Relaxed surfaces of LuCsSb2Au2 (P63/mmc)

Miller indices refer to the conventional cell with roughly a = 4.6 Å, c = 19.5 Å. A slab's termination, or an adsorbate's site, needn't be the most stable one. Unless it was free, the lattice is the bulk crystal's, which may come from another functional.

A (0001) slab with Au2LuSb2 beyond the crystal's formula (6 Au, 2 Cs, 3 Lu and 6 Sb atoms), relaxed in r2SCAN:
17
Lattice="4.6154 0 0 -2.3077 3.997 0 0 0 40.0334" pbc="T T F"
Sb 2.308 1.332 8.404
Au 0 2.665 8.453
Lu 0 0 10.211
Au 2.308 1.332 11.41
Sb 0 2.665 12.318
Cs 0 0 14.998
Sb 0 2.665 17.94
Au 2.308 1.332 18.54
Lu 0 0 20.017
Au 0 2.665 21.493
Sb 2.308 1.332 22.093
Cs 0 0 25.036
Sb 2.308 1.332 27.715
Au 0 2.665 28.623
Lu 0 0 29.822
Au 2.308 1.332 31.58
Sb 0 2.665 31.629

A (0001) slab (8 Au, 4 Cs, 4 Lu and 8 Sb atoms), relaxed in r2SCAN:
24
Lattice="4.6154 0 0 0 7.9941 0 0 0 35.9177" pbc="T T F"
Cs 0 0.015 8.557
Sb 2.308 1.38 11.008
Sb 0 5.29 10.994
Au 2.308 6.679 11.559
Au 0 2.648 11.698
Lu 2.308 4.036 13.067
Lu 0 7.952 13.078
Au 2.308 1.318 14.551
Au 0 5.336 14.577
Sb 0 2.655 15.1
Sb 2.308 6.664 15.16
Cs 2.308 3.993 17.935
Cs 0 7.99 17.982
Sb 0 2.667 20.758
Sb 2.308 6.652 20.817
Au 2.308 1.339 21.34
Au 0 5.315 21.367
Lu 2.308 3.955 22.84
Lu 0 0.039 22.851
Au 2.308 6.645 24.219
Au 0 2.682 24.359
Sb 2.308 1.293 24.923
Sb 0 5.377 24.909
Cs 2.308 4.012 27.36

A (0001) slab with CsSb4 beyond the crystal's formula (4 Au, 3 Cs, 2 Lu and 8 Sb atoms), relaxed in r2SCAN:
17
Lattice="4.6154 0 0 -2.3077 3.997 0 0 0 42.7232" pbc="T T F"
Sb 2.308 1.332 7.504
Sb 0 2.665 8.803
Cs 0 0 11.657
Sb 0 2.665 14.43
Au 2.308 1.332 15.017
Lu 0 0 16.488
Au 0 2.665 17.984
Sb 2.308 1.332 18.536
Cs 0 0 21.362
Sb 2.308 1.332 24.187
Au 0 2.665 24.739
Lu 0 0 26.235
Au 2.308 1.332 27.707
Sb 0 2.665 28.294
Cs 0 0 31.067
Sb 0 2.665 33.92
Sb 2.308 1.332 35.22

A (0001) slab with Cs beyond the crystal's formula (4 Au, 3 Cs, 2 Lu and 4 Sb atoms), relaxed in r2SCAN:
13
Lattice="4.6154 0 0 -2.3077 3.997 0 0 0 35.9177" pbc="T T F"
Cs 0 0 8.485
Sb 2.308 1.332 11.041
Au 0 2.665 11.704
Lu 0 0 13.115
Au 2.308 1.332 14.635
Sb 0 2.665 15.118
Cs 0 0 17.959
Sb 0 2.665 20.799
Au 2.308 1.332 21.283
Lu 0 0 22.802
Au 0 2.665 24.214
Sb 2.308 1.332 24.876
Cs 0 0 27.432

A (0001) slab with Au4CsSb2 beyond the crystal's formula (6 Au, 2 Cs, 1 Lu and 4 Sb atoms), relaxed in r2SCAN:
13
Lattice="4.6154 0 0 -2.3077 3.997 0 0 0 35.9177" pbc="T T F"
Au 0 0 9.307
Au 0 2.665 9.439
Sb 2.308 1.332 10.206
Cs 0 0 13.104
Sb 2.308 1.332 15.906
Au 0 2.665 16.479
Lu 0 0 17.959
Au 2.308 1.332 19.439
Sb 0 2.665 20.012
Cs 0 0 22.814
Sb 0 2.665 25.711
Au 2.308 1.332 26.479
Au 0 0 26.61
